Relaxed crystal structures

AgNO3 (R3m), relaxed in r2SCAN+rVV10:
{"group": "R3m", "cell": {"a": 5.059, "c": 7.964}, "sites": [["Ag", "3a", 0, 0, 0], ["N", "3a", 0, 0, 0.4173], ["O", "9b", 0.1432, 0.8568, 0.4148]]}

RaZrO3 (Pm-3m), relaxed in r2SCAN+rVV10:
{"group": "Pm-3m", "cell": {"a": 4.233}, "sites": [["Ra", "1a", 0, 0, 0], ["Zr", "1b", 0.5, 0.5, 0.5], ["O", "3c", 0, 0.5, 0.5]]}
